Relaxed crystal structures

BaCuN (C2/c), relaxed in PBE:
{"group": "C2/c", "cell": {"a": 14.567, "b": 5.607, "c": 9.514, "beta": 102.94}, "sites": [["Ba", "4e", 0, 0.2833, 0.25], ["Ba", "8f", 0.1677, 0.2378, 0.6286], ["Cu", "4c", 0.25, 0.25, 0], ["Cu", "8f", 0.0737, 0.2323, 0.9407], ["N", "4a", 0, 0, 0], ["N", "8f", 0.1584, 0.4583, 0.8941]]}

Ba3BiN (Pm-3m), relaxed in PBE:
{"group": "Pm-3m", "cell": {"a": 5.565}, "sites": [["Bi", "1a", 0, 0, 0], ["N", "1b", 0.5, 0.5, 0.5], ["Ba", "3c", 0, 0.5, 0.5]]}

Y3InN (Pm-3m), relaxed in PBE:
{"group": "Pm-3m", "cell": {"a": 4.821}, "sites": [["In", "1a", 0, 0, 0], ["N", "1b", 0.5, 0.5, 0.5], ["Y", "3c", 0, 0.5, 0.5]]}

La5Pb3 (P63/mcm), no spin, relaxed in PBE:
{"group": "P6_3/mcm", "cell": {"a": 9.628, "c": 7.088}, "sites": [["La", "4d", "1/3", "2/3", 0], ["La", "6g", 0.2429, 0, 0.25], ["Pb", "6g", 0.6074, 0, 0.25]]}
